Relaxed structures: AlAs0.0625Sb0.9375/InAs0.125P0.5625Sb0.3125 on Al0.0625Ga0.9375Sb(001)

Each layer is strained to the substrate's lattice, and an alloy is one quasirandom cell.

Bulk AlAs0.0625Sb0.9375, strained in its (001) plane (AlAs0.0625Sb0.9375), relaxed in r2SCAN+rVV10:
{"group": "P-4m2", "cell": {"a": 8.645, "c": 12.306}, "sites": [["Al", "4j", 0, 0.2377, 0.1177], ["Al", "4j", 0, 0.25, 0.6253], ["Al", "4k", 0.2482, 0.5, 0.3727], ["Al", "4k", 0.2493, 0.5, 0.875], ["As", "1a", 0, 0, 0], ["Sb", "1b", 0.5, 0.5, 0], ["Sb", "1c", 0.5, 0.5, 0.5], ["Sb", "1d", 0, 0, 0.5], ["Sb", "2g", 0, 0.5, 0.0007], ["Sb", "2g", 0, 0.5, 0.4999], ["Sb", "8l", 0.2474, 0.248, 0.2475]]}

Bulk InAs0.125P0.5625Sb0.3125, strained in its (001) plane (2 As, 16 In, 9 P and 5 Sb atoms), relaxed in r2SCAN+rVV10:
32
Lattice="8.6451 0 0 0 8.6451 0 0 0 12.19" pbc="T T T"
In 4.408 4.484 0.695
In 8.52 4.315 0.846
In 4.306 8.534 0.904
In 0.019 8.633 1.053
Sb 2.187 4.339 2.37
As 6.421 4.352 2.405
P 2.201 8.606 2.398
P 6.45 8.617 2.397
In 2.225 2.013 3.896
In 6.417 2.111 3.858
In 6.478 6.534 3.921
In 2.166 6.612 3.96
As 0.005 2.119 5.347
P 0.006 6.537 5.34
P 4.318 6.527 5.348
P 4.318 2.109 5.356
In 4.222 4.322 6.683
In 0.13 4.391 6.746
In 4.323 8.634 6.821
In 0.001 8.585 6.882
P 6.456 8.587 8.248
Sb 6.471 4.349 8.305
P 2.203 4.366 8.266
P 2.189 8.618 8.274
In 2.175 2.167 9.64
In 6.489 1.975 9.743
In 2.287 6.502 9.781
In 6.346 6.644 9.892
Sb 0.026 2.086 11.417
Sb 4.312 2.123 11.417
Sb 0.012 6.543 11.419
P 4.3 6.572 11.413

A superlattice of the two layers (24 Al, 6 As, 24 In, 14 P and 28 Sb atoms), relaxed in r2SCAN:
96
Lattice="8.6451 0 0 0 8.6451 0 0 0 36.7416" pbc="T T T"
Al 4.315 4.323 0.704
Al 0.003 4.368 0.708
Al 0.072 8.608 0.84
Al 4.249 8.642 0.83
Sb 6.481 4.326 2.249
As 2.163 8.64 2.247
Sb 2.161 4.326 2.25
Sb 6.481 8.642 2.299
Al 2.157 2.052 3.697
Al 2.166 6.592 3.706
Al 6.486 2.169 3.81
Al 6.478 6.477 3.819
Sb 0.027 2.149 5.32
Sb 4.294 2.149 5.315
Sb 0.027 6.496 5.32
Sb 4.294 6.497 5.329
Al 0.001 0 6.892
Al 4.321 0.004 6.893
Al 0.019 4.323 6.873
Al 4.303 4.32 6.874
Sb 2.161 0.001 8.449
Sb 6.483 0.001 8.45
Sb 2.161 4.323 8.445
Sb 6.483 4.322 8.444
Al 6.483 2.15 10.025
Al 2.162 2.166 9.998
Al 2.161 6.48 9.998
Al 6.484 6.497 10.024
Sb 4.302 2.149 11.576
Sb 0.02 2.15 11.571
Sb 0.02 6.497 11.575
Sb 4.302 6.496 11.575
Al 0.007 4.322 13.11
Al 4.317 4.323 13.114
Al 0.115 0.004 13.16
Al 4.206 -0.001 13.165
As 2.158 0.002 14.633
Sb 6.485 0.001 14.58
Sb 2.16 4.322 14.678
Sb 6.486 4.321 14.665
Al 2.162 2.039 16.119
Al 2.157 6.608 16.115
Al 6.483 2.116 16.174
Al 6.494 6.527 16.169
Sb 0.004 2.089 17.69
Sb 4.319 2.092 17.692
Sb 0.007 6.551 17.697
Sb 4.321 6.559 17.673
In 4.392 4.335 19.338
In 8.561 4.316 19.352
In 4.343 8.637 19.55
In 8.631 0.002 19.559
Sb 2.16 4.32 20.982
As 6.474 4.326 20.968
P 2.168 8.638 20.96
P 6.483 8.642 21.016
In 2.192 2.004 22.526
In 6.453 2.123 22.491
In 6.485 6.521 22.502
In 2.164 6.63 22.533
P 0.012 6.537 23.948
P 4.317 6.528 23.94
As 0.006 2.119 24.017
P 4.317 2.109 23.96
In 4.22 4.326 25.306
In 0.131 4.406 25.392
In 4.324 8.632 25.443
In -0.001 8.57 25.528
P 2.209 4.369 26.911
P 2.195 8.613 26.924
P 6.45 8.582 26.899
Sb 6.465 4.351 26.953
In 2.174 2.169 28.299
In 6.488 1.971 28.404
In 2.286 6.498 28.447
In 6.343 6.644 28.558
Sb 0.026 2.086 30.095
Sb 4.311 2.122 30.093
Sb 0.01 6.542 30.101
P 4.299 6.571 30.089
In 4.419 4.486 31.573
In 8.5 4.314 31.732
In 4.288 8.531 31.784
In 0.034 8.632 31.938
Sb 2.187 4.346 33.239
As 6.411 4.357 33.322
P 2.204 8.6 33.328
P 6.444 8.612 33.266
In 2.239 2.043 34.799
In 6.402 2.083 34.754
In 6.47 6.565 34.836
In 2.166 6.579 34.889
As 8.643 2.12 36.244
P 4.32 2.113 36.314
P 4.32 6.527 36.324
P 8.641 6.533 36.301
